Relaxed structures: C2/m Pt3Si(110) on Fm-3m BaSe(100)

5 cells of Pt3Si(110) on 6 of BaSe(100), with [1-1-2] along [011]; the film is strained by +1.7% and −0.7% in the plane and −0.4% along its normal. The learned potential PET-MAD placed the film on the substrate, for up to three pairs of terminations. DFT then relaxed up to 6 Å on each side of the interface, with the rest of the substrate held and the rest of the film rigid, and the same atoms of each slab alone.

The interface (36 Ba, 90 Pt, 36 Se and 30 Si atoms), relaxed in r2SCAN+rVV10:
192
Lattice="-9.3468 0 0 -4.6734 -14.0203 0 0 0 44.8" pbc="T T F"
Se -9.345 -14.015 7.056
Se -4.672 -14.015 7.056
Ba -11.681 -11.68 7.079
Ba -7.008 -11.68 7.079
Se -9.345 -9.342 7.056
Se -4.672 -9.342 7.056
Ba -11.681 -7.006 7.079
Ba -7.008 -7.006 7.079
Se -9.345 -4.668 7.056
Se -4.672 -4.668 7.056
Ba -7.008 -2.333 7.079
Ba -2.334 -2.333 7.079
Ba -14.017 -14.015 10.309
Ba -9.344 -14.015 10.309
Se -11.682 -11.677 10.314
Se -7.008 -11.677 10.314
Ba -9.344 -9.342 10.309
Ba -4.67 -9.342 10.309
Se -7.008 -7.004 10.314
Se -2.335 -7.004 10.314
Ba -9.344 -4.668 10.309
Ba -4.67 -4.668 10.309
Se -7.008 -2.33 10.314
Se -2.335 -2.33 10.314
Ba -11.684 -11.684 13.629
Ba -7.01 -11.684 13.629
Se -9.347 -9.347 13.629
Se -4.673 -9.347 13.629
Ba -7.01 -7.01 13.629
Ba -2.337 -7.01 13.629
Se -9.347 -4.673 13.629
Se -4.673 -4.673 13.629
Ba -7.01 -2.337 13.629
Ba -2.337 -2.337 13.629
Se -4.673 0 13.629
Se 0 0 13.629
Se -11.684 -11.684 16.934
Se -7.01 -11.684 16.934
Ba -9.347 -9.347 16.934
Ba -4.673 -9.347 16.934
Se -7.01 -7.01 16.934
Se -2.337 -7.01 16.934
Ba -9.347 -4.673 16.934
Ba -4.673 -4.673 16.934
Se -7.01 -2.337 16.934
Se -2.337 -2.337 16.934
Ba -4.673 0 16.934
Ba 0 0 16.934
Se -9.344 -14.006 20.207
Ba -11.713 -11.718 20.233
Ba -7.027 -11.684 20.242
Se -9.369 -9.379 20.225
Se -4.697 -9.378 20.205
Ba -2.363 -7.015 20.213
Se -9.363 -4.682 20.225
Se -4.699 -4.681 20.208
Ba -2.367 -2.352 20.246
Se -0.046 -0.006 20.208
Ba -7.025 -7.018 20.252
Ba -7.021 -2.339 20.252
Se -2.395 -7.038 23.428
Se -11.761 -11.856 23.515
Ba -9.477 -9.354 23.501
Ba -4.631 -9.37 23.507
Se -7.006 -7.092 23.504
Ba -9.386 -4.683 23.537
Ba -4.688 -4.735 23.532
Se -6.989 -2.323 23.512
Se -2.44 -2.292 23.511
Ba -0.05 -0.052 23.502
Ba -4.714 -0.015 23.501
Se -7.07 -11.621 23.893
Pt -12.008 -12.727 25.997
Pt -2.717 -7.129 25.975
Pt -2.707 -1.643 26
Pt -7.384 -10.12 26.081
Pt -6.721 -7.347 26.085
Pt -6.727 -1.821 26.108
Pt -7.393 -4.56 26.248
Pt -6.638 -12.89 26.263
Pt -9.356 -12.067 26.422
Pt -9.386 -6.461 26.355
Pt -11.335 -10.037 26.454
Pt -4.694 -9.22 26.506
Pt -1.96 -4.441 26.451
Pt -4.705 -3.656 26.467
Pt -9.323 -0.82 26.454
Si -4.649 -11.623 26.599
Si -9.331 -8.854 26.623
Si -4.748 -6.115 26.638
Si -9.306 -3.213 26.611
Si -4.767 -0.575 26.638
Si -7.898 -6.268 28.238
Si -7.925 -11.933 28.331
Si -7.902 -0.675 28.336
Pt -10.637 -13.479 28.427
Si -3.235 -9.109 28.401
Pt -7.809 -8.681 28.442
Pt -10.627 -7.877 28.443
Si -3.254 -3.513 28.377
Pt -3.162 -0.325 28.426
Pt -12.536 -11.541 28.533
Pt -5.961 -10.703 28.489
Pt -3.167 -5.946 28.496
Pt -5.918 -5.066 28.53
Pt -7.823 -3.042 28.542
Pt -1.282 -2.287 28.455
Pt -5.258 -13.418 28.835
Pt -5.223 -2.158 28.833
Pt -9.877 -10.618 28.879
Pt -5.237 -7.772 28.851
Pt -9.875 -5.029 28.874
Pt -8.754 -12.661 30.511
Pt -4.102 -9.827 30.537
Pt -8.749 -7.032 30.492
Pt -4.084 -4.217 30.534
Pt -8.779 -1.391 30.531
Pt -12.776 -12.622 30.992
Pt -6.137 -11.757 30.951
Si -10.771 -11.391 31.004
Pt -8.103 -9.818 30.992
Pt -10.811 -8.953 30.951
Si -6.098 -8.586 31.004
Pt -3.429 -7.013 30.992
Pt -6.137 -6.149 30.951
Si -10.771 -5.782 31.004
Pt -8.103 -4.21 30.992
Pt -1.464 -3.345 30.951
Si -6.098 -2.978 31.004
Pt -3.429 -1.405 30.992
Pt -6.137 -0.541 30.951
Si -1.424 -0.174 31.004
Si -4.734 -11.803 32.949
Si -9.408 -8.999 32.949
Si -4.734 -6.195 32.949
Si -9.408 -3.391 32.949
Si -4.734 -0.587 32.949
Pt -7.404 -13.375 32.961
Pt -9.369 -11.437 33.001
Pt -12.077 -10.571 32.961
Pt -4.696 -8.633 33.001
Pt -7.404 -7.767 32.961
Pt -9.369 -5.829 33.001
Pt -2.73 -4.963 32.961
Pt -4.696 -3.025 33.001
Pt -7.404 -2.159 32.961
Pt -9.369 -0.221 33.001
Pt -11.413 -13.356 33.417
Pt -6.74 -10.552 33.417
Pt -11.413 -7.748 33.417
Pt -6.74 -4.944 33.417
Pt -2.066 -2.14 33.417
Pt -5.628 -12.575 35.053
Pt -10.301 -9.771 35.053
Pt -5.628 -6.967 35.053
Pt -10.301 -4.163 35.053
Pt -5.628 -1.359 35.053
Pt -12.334 -11.716 35.429
Pt -7.66 -8.912 35.429
Pt -2.987 -6.108 35.429
Pt -7.66 -3.304 35.429
Pt -2.987 -0.5 35.429
Pt -9.615 -12.487 35.503
Pt -4.942 -9.683 35.503
Pt -9.615 -6.879 35.503
Pt -4.942 -4.075 35.503
Pt -9.615 -1.271 35.503
Si -7.597 -11.315 35.632
Si -2.924 -8.511 35.632
Si -7.597 -5.707 35.632
Si -2.924 -2.902 35.632
Si -7.597 -0.098 35.632
Pt -13.557 -13.193 37.518
Pt -8.884 -10.389 37.518
Pt -4.21 -7.585 37.518
Pt -8.884 -4.781 37.518
Pt -4.21 -1.977 37.518
Si -10.872 -11.661 37.56
Pt -6.189 -11.241 37.559
Si -6.198 -8.857 37.56
Pt -10.863 -8.437 37.559
Si -10.872 -6.053 37.56
Pt -6.189 -5.633 37.559
Si -6.198 -3.249 37.56
Pt -1.516 -2.829 37.559
Si -1.525 -0.445 37.56
Pt -6.189 -0.025 37.559
Pt -8.143 -13.197 37.737
Pt -3.47 -10.393 37.737
Pt -8.143 -7.589 37.737
Pt -3.47 -4.785 37.737
Pt -8.143 -1.981 37.737

The strained slab of C2/m Pt3Si(110) alone (90 Pt and 30 Si atoms), relaxed in r2SCAN+rVV10:
120
Lattice="-9.3468 0 0 -4.6734 -14.0203 0 0 0 25.6" pbc="T T F"
Pt -12.084 -12.867 7.019
Pt -7.411 -10.063 7.019
Pt -2.738 -7.259 7.019
Pt -7.411 -4.455 7.019
Pt -2.738 -1.651 7.019
Pt -9.362 -12.003 7.197
Si -4.672 -11.575 7.207
Pt -4.689 -9.199 7.197
Si -9.345 -8.771 7.207
Pt -9.362 -6.395 7.197
Si -4.672 -5.967 7.207
Pt -4.688 -3.591 7.197
Si -9.345 -3.163 7.207
Pt -9.362 -0.787 7.197
Si -4.672 -0.359 7.207
Pt -6.663 -12.846 7.254
Pt -11.337 -10.042 7.254
Pt -6.663 -7.238 7.254
Pt -1.99 -4.434 7.254
Pt -6.663 -1.63 7.254
Si -7.949 -11.935 9.132
Si -3.276 -9.131 9.132
Si -7.949 -6.327 9.132
Si -3.276 -3.523 9.133
Si -7.949 -0.719 9.133
Pt -10.602 -13.546 9.264
Pt -12.556 -11.549 9.338
Pt -5.929 -10.742 9.264
Pt -7.883 -8.745 9.338
Pt -10.602 -7.938 9.264
Pt -3.209 -5.941 9.338
Pt -5.928 -5.134 9.264
Pt -7.883 -3.137 9.338
Pt -1.255 -2.329 9.264
Pt -3.21 -0.333 9.338
Pt -5.252 -13.469 9.705
Pt -9.925 -10.665 9.705
Pt -5.252 -7.861 9.705
Pt -9.925 -5.057 9.705
Pt -5.252 -2.253 9.705
Pt -8.783 -12.675 11.346
Pt -4.109 -9.871 11.346
Pt -8.783 -7.067 11.346
Pt -4.109 -4.263 11.346
Pt -8.783 -1.459 11.346
Pt -12.802 -12.661 11.814
Pt -6.163 -11.796 11.773
Si -10.797 -11.43 11.826
Pt -8.129 -9.857 11.814
Pt -10.836 -8.992 11.773
Si -6.123 -8.625 11.826
Pt -3.455 -7.053 11.814
Pt -6.163 -6.188 11.773
Si -10.797 -5.821 11.826
Pt -8.129 -4.249 11.814
Pt -1.49 -3.384 11.773
Si -6.123 -3.017 11.826
Pt -3.455 -1.444 11.814
Pt -6.163 -0.58 11.773
Si -1.45 -0.213 11.826
Pt -7.43 -13.414 13.784
Si -4.76 -11.842 13.771
Pt -9.395 -11.476 13.823
Pt -12.103 -10.61 13.784
Si -9.433 -9.038 13.771
Pt -4.721 -8.672 13.823
Pt -7.43 -7.806 13.784
Si -4.76 -6.234 13.771
Pt -9.395 -5.868 13.823
Pt -2.756 -5.002 13.784
Si -9.433 -3.43 13.771
Pt -4.721 -3.064 13.823
Pt -7.43 -2.197 13.784
Si -4.76 -0.626 13.771
Pt -9.395 -0.26 13.823
Pt -11.439 -13.395 14.239
Pt -6.765 -10.591 14.239
Pt -11.439 -7.787 14.239
Pt -6.765 -4.983 14.239
Pt -2.092 -2.179 14.239
Pt -5.653 -12.614 15.875
Pt -10.327 -9.81 15.875
Pt -5.653 -7.006 15.875
Pt -10.327 -4.202 15.875
Pt -5.653 -1.398 15.875
Pt -9.641 -12.526 16.325
Pt -12.359 -11.755 16.251
Pt -4.967 -9.722 16.325
Pt -7.686 -8.951 16.251
Pt -9.641 -6.918 16.325
Pt -3.012 -6.147 16.251
Pt -4.967 -4.114 16.325
Pt -7.686 -3.343 16.251
Pt -9.641 -1.31 16.325
Pt -3.012 -0.539 16.251
Si -7.623 -11.354 16.454
Si -2.95 -8.55 16.454
Si -7.623 -5.745 16.454
Si -2.95 -2.941 16.454
Si -7.623 -0.137 16.454
Pt -13.583 -13.232 18.34
Pt -8.91 -10.428 18.34
Pt -4.236 -7.624 18.34
Pt -8.91 -4.82 18.34
Pt -4.236 -2.016 18.34
Si -10.898 -11.7 18.383
Pt -6.215 -11.28 18.381
Si -6.224 -8.896 18.383
Pt -10.888 -8.476 18.381
Si -10.898 -6.092 18.383
Pt -6.215 -5.672 18.381
Si -6.224 -3.288 18.383
Pt -1.542 -2.868 18.381
Si -1.551 -0.484 18.383
Pt -6.215 -0.064 18.381
Pt -8.169 -13.236 18.559
Pt -3.495 -10.432 18.559
Pt -8.169 -7.628 18.559
Pt -3.495 -4.824 18.559
Pt -8.169 -2.02 18.559

The interface (36 Ba, 90 Pt, 36 Se and 30 Si atoms), relaxed in r2SCAN+rVV10:
192
Lattice="-9.3468 0 0 -4.6734 -14.0203 0 0 0 44.8" pbc="T T F"
Se -9.345 -14.015 7.055
Se -4.672 -14.015 7.055
Ba -11.681 -11.68 7.077
Ba -7.008 -11.68 7.077
Se -9.345 -9.342 7.055
Se -4.672 -9.342 7.055
Ba -11.681 -7.006 7.077
Ba -7.008 -7.006 7.077
Se -9.345 -4.668 7.055
Se -4.672 -4.668 7.055
Ba -7.008 -2.333 7.077
Ba -2.334 -2.333 7.077
Ba -14.017 -14.015 10.307
Ba -9.344 -14.015 10.307
Se -11.682 -11.677 10.313
Se -7.008 -11.677 10.313
Ba -9.344 -9.342 10.307
Ba -4.67 -9.342 10.307
Se -7.008 -7.004 10.313
Se -2.335 -7.004 10.313
Ba -9.344 -4.668 10.307
Ba -4.67 -4.668 10.307
Se -7.008 -2.33 10.313
Se -2.335 -2.33 10.313
Ba -11.684 -11.684 13.628
Ba -7.01 -11.684 13.628
Se -9.347 -9.347 13.628
Se -4.673 -9.347 13.628
Ba -7.01 -7.01 13.628
Ba -2.337 -7.01 13.628
Se -9.347 -4.673 13.628
Se -4.673 -4.673 13.628
Ba -7.01 -2.337 13.628
Ba -2.337 -2.337 13.628
Se -4.673 0 13.628
Se 0 0 13.628
Se -11.684 -11.684 16.932
Se -7.01 -11.684 16.932
Ba -9.347 -9.347 16.932
Ba -4.673 -9.347 16.932
Se -7.01 -7.01 16.932
Se -2.337 -7.01 16.932
Ba -9.347 -4.673 16.932
Ba -4.673 -4.673 16.932
Se -7.01 -2.337 16.932
Se -2.337 -2.337 16.932
Ba -4.673 0 16.932
Ba 0 0 16.932
Ba -11.681 -11.706 20.181
Ba -6.997 -11.675 20.226
Se -9.348 -9.354 20.224
Se -4.657 -9.35 20.235
Ba -11.679 -7.002 20.194
Se -9.314 -4.669 20.226
Se -4.69 -4.671 20.245
Ba -2.334 -2.379 20.244
Se -4.637 -0.015 20.216
Se -0.021 -0.024 20.194
Ba -6.997 -7.02 20.266
Ba -6.995 -2.321 20.259
Se -11.697 -11.836 23.364
Se -11.662 -6.978 23.382
Se -6.967 -11.692 23.479
Se -6.985 -7.016 23.545
Ba -4.587 -0.001 23.531
Ba -0.051 -0.038 23.494
Ba -9.363 -9.434 23.562
Ba -4.596 -9.408 23.608
Ba -9.268 -4.677 23.569
Ba -4.708 -4.677 23.634
Se -2.314 -2.501 23.57
Se -6.965 -2.141 23.648
Si -2.3 -6.864 25.833
Si -11.661 -12.377 25.861
Pt -7.033 -11.83 26.031
Pt -7.054 -6.334 26.021
Pt -7.056 -0.752 25.987
Pt -2.359 -3.437 26.061
Pt -11.658 -9.175 26.296
Si -7.028 -3.995 26.416
Pt -5.092 -2.74 26.436
Si -2.339 -1.085 26.434
Pt -5.05 -13.888 26.522
Pt -9.769 -11.153 26.467
Pt -4.244 -11.174 26.549
Si -7.017 -9.504 26.483
Pt -5.033 -8.308 26.48
Pt -9.808 -5.541 26.524
Pt -9.016 -2.719 26.514
Pt -9.045 -13.931 26.646
Pt -9.053 -8.291 26.582
Pt -4.18 -5.615 26.628
Pt -12.322 -13.394 28.249
Pt -7.771 -10.601 28.428
Pt -3.116 -7.714 28.422
Pt -7.744 -5.059 28.392
Pt -3.152 -2.131 28.409
Pt -7.03 -13.292 28.58
Pt -7.063 -7.76 28.617
Pt -2.374 -4.84 28.607
Si -9.702 -3.698 28.623
Si -4.993 -12.143 28.655
Si -9.78 -9.324 28.671
Si -5.091 -6.507 28.741
Pt -7.095 -2.152 28.655
Pt -11.758 -10.571 28.756
Pt -5.116 -9.74 28.81
Pt -5.128 -4.11 28.798
Pt -0.447 -1.316 28.829
Si -5.147 -0.88 28.753
Pt -9.76 -12.494 28.862
Pt -9.805 -6.922 28.865
Pt -13.055 -12.191 30.733
Pt -6.376 -11.311 30.734
Pt -11.081 -8.503 30.73
Pt -6.389 -5.695 30.748
Si -3.704 -4.107 30.746
Pt -8.39 -3.75 30.747
Pt -1.725 -2.895 30.719
Pt -6.411 -0.095 30.735
Si -8.351 -12.517 30.788
Si -3.71 -9.732 30.763
Pt -8.377 -9.333 30.773
Si -8.371 -6.92 30.775
Pt -3.689 -6.509 30.795
Si -8.383 -1.322 30.761
Pt -3.694 -0.905 30.784
Pt -10.435 -11.236 31.177
Pt -5.761 -8.432 31.177
Pt -10.435 -5.628 31.177
Pt -5.761 -2.824 31.177
Pt -1.088 -0.019 31.177
Pt -9.301 -13.27 32.844
Pt -4.627 -10.466 32.844
Pt -9.301 -7.661 32.844
Pt -4.627 -4.857 32.844
Pt -9.301 -2.053 32.844
Pt -13.306 -13.23 33.3
Pt -6.667 -12.365 33.259
Si -11.301 -11.999 33.312
Pt -8.633 -10.426 33.3
Pt -11.341 -9.561 33.259
Si -6.628 -9.194 33.312
Pt -3.959 -7.622 33.3
Pt -6.667 -6.757 33.259
Si -11.301 -6.391 33.312
Pt -8.633 -4.818 33.3
Pt -1.994 -3.953 33.259
Si -6.628 -3.586 33.312
Pt -3.959 -2.014 33.3
Pt -6.667 -1.149 33.259
Si -1.954 -0.782 33.312
Pt -7.973 -13.948 35.193
Pt -12.647 -11.144 35.193
Pt -7.973 -8.339 35.193
Pt -3.3 -5.536 35.193
Pt -7.973 -2.731 35.193
Pt -9.954 -12.025 35.277
Pt -5.281 -9.221 35.277
Pt -9.954 -6.417 35.277
Pt -5.281 -3.613 35.277
Pt -0.607 -0.809 35.277
Si -5.22 -12.457 35.521
Si -9.893 -9.653 35.521
Si -5.22 -6.849 35.521
Si -9.893 -4.045 35.521
Si -5.22 -1.241 35.521
Pt -7.243 -11.223 35.657
Pt -11.916 -8.419 35.657
Pt -7.243 -5.615 35.657
Pt -2.57 -2.811 35.657
Pt -7.243 -0.007 35.657
Pt -6.37 -13.321 37.497
Pt -11.043 -10.517 37.497
Pt -6.37 -7.713 37.497
Pt -1.696 -4.909 37.497
Pt -6.37 -2.104 37.497
Pt -13.094 -12.442 37.597
Pt -8.42 -9.638 37.597
Pt -3.747 -6.834 37.597
Pt -8.42 -4.03 37.597
Pt -3.747 -1.226 37.597
Si -8.323 -12.002 37.747
Si -3.649 -9.198 37.747
Si -8.323 -6.394 37.747
Si -3.649 -3.59 37.747
Si -8.323 -0.786 37.747
Pt -10.275 -13.208 37.752
Pt -5.601 -10.404 37.752
Pt -10.275 -7.6 37.752
Pt -5.601 -4.796 37.752
Pt -0.928 -1.992 37.752

The strained slab of C2/m Pt3Si(110) alone (90 Pt and 30 Si atoms), relaxed in r2SCAN+rVV10:
120
Lattice="-9.3468 0 0 -4.6734 -14.0203 0 0 0 25.6" pbc="T T F"
Si -11.37 -12.495 7.073
Pt -9.426 -11.28 7.053
Si -6.698 -9.691 7.073
Pt -4.753 -8.477 7.053
Si -11.371 -6.886 7.073
Pt -9.426 -5.673 7.053
Si -6.697 -4.082 7.074
Pt -4.752 -2.868 7.053
Si -2.024 -1.279 7.074
Pt -0.08 -0.065 7.053
Pt -6.595 -12.053 7.219
Pt -11.269 -9.249 7.219
Pt -6.595 -6.445 7.219
Pt -1.922 -3.641 7.22
Pt -6.595 -0.837 7.22
Pt -8.649 -13.986 7.314
Pt -3.975 -11.183 7.313
Pt -8.649 -8.378 7.312
Pt -3.975 -5.574 7.314
Pt -8.649 -2.77 7.315
Pt -12.468 -13.282 9.15
Pt -7.795 -10.478 9.15
Pt -3.121 -7.674 9.15
Pt -7.794 -4.871 9.15
Pt -3.121 -2.066 9.15
Si -5.137 -12.042 9.306
Si -9.81 -9.239 9.305
Si -5.137 -6.434 9.307
Si -9.81 -3.63 9.309
Si -5.136 -0.826 9.308
Pt -9.752 -12.461 9.537
Pt -5.079 -9.658 9.537
Pt -9.752 -6.854 9.537
Pt -5.079 -4.05 9.537
Pt -9.752 -1.245 9.538
Pt -7.082 -13.354 9.622
Pt -11.756 -10.55 9.622
Pt -7.082 -7.747 9.621
Pt -2.408 -4.942 9.622
Pt -7.082 -2.138 9.622
Pt -6.389 -11.284 11.462
Pt -11.062 -8.48 11.462
Pt -6.389 -5.676 11.462
Pt -1.716 -2.871 11.463
Pt -6.389 -0.067 11.463
Si -8.386 -12.503 11.558
Pt -13.079 -12.148 11.569
Si -3.713 -9.7 11.558
Pt -8.406 -9.344 11.569
Si -8.387 -6.896 11.557
Pt -3.732 -6.54 11.569
Si -3.714 -4.092 11.557
Pt -8.406 -3.736 11.568
Si -8.387 -1.288 11.558
Pt -3.733 -0.931 11.569
Pt -10.436 -11.258 11.955
Pt -5.762 -8.454 11.955
Pt -10.436 -5.65 11.955
Pt -5.762 -2.846 11.955
Pt -1.089 -0.041 11.955
Pt -9.302 -13.292 13.623
Pt -4.629 -10.488 13.623
Pt -9.302 -7.683 13.623
Pt -4.629 -4.879 13.623
Pt -9.302 -2.075 13.623
Pt -6.668 -12.387 14.037
Pt -11.342 -9.583 14.037
Pt -6.668 -6.779 14.037
Pt -1.995 -3.975 14.037
Pt -6.668 -1.171 14.037
Pt -13.307 -13.252 14.078
Si -11.302 -12.021 14.091
Pt -8.634 -10.448 14.078
Si -6.629 -9.217 14.091
Pt -3.961 -7.644 14.078
Si -11.302 -6.413 14.091
Pt -8.634 -4.84 14.078
Si -6.629 -3.608 14.091
Pt -3.961 -2.035 14.078
Si -1.956 -0.804 14.091
Pt -7.975 -13.97 15.971
Pt -12.648 -11.166 15.971
Pt -7.975 -8.361 15.971
Pt -3.301 -5.558 15.971
Pt -7.975 -2.753 15.971
Pt -9.955 -12.047 16.055
Pt -5.282 -9.243 16.055
Pt -9.955 -6.439 16.055
Pt -5.282 -3.635 16.055
Pt -0.608 -0.831 16.055
Si -5.221 -12.479 16.299
Si -9.894 -9.675 16.299
Si -5.221 -6.871 16.299
Si -9.894 -4.067 16.299
Si -5.221 -1.262 16.299
Pt -7.244 -11.245 16.435
Pt -11.918 -8.441 16.435
Pt -7.244 -5.637 16.435
Pt -2.571 -2.833 16.435
Pt -7.244 -0.029 16.435
Pt -6.371 -13.343 18.275
Pt -11.044 -10.539 18.275
Pt -6.371 -7.735 18.275
Pt -1.698 -4.931 18.275
Pt -6.371 -2.127 18.275
Pt -13.095 -12.464 18.375
Pt -8.421 -9.66 18.375
Pt -3.748 -6.856 18.375
Pt -8.421 -4.052 18.375
Pt -3.748 -1.248 18.375
Pt -10.276 -13.23 18.53
Si -8.324 -12.024 18.525
Pt -5.603 -10.426 18.53
Si -3.651 -9.22 18.525
Pt -10.276 -7.622 18.53
Si -8.324 -6.416 18.525
Pt -5.603 -4.818 18.53
Si -3.651 -3.612 18.525
Pt -0.929 -2.014 18.53
Si -8.324 -0.808 18.525
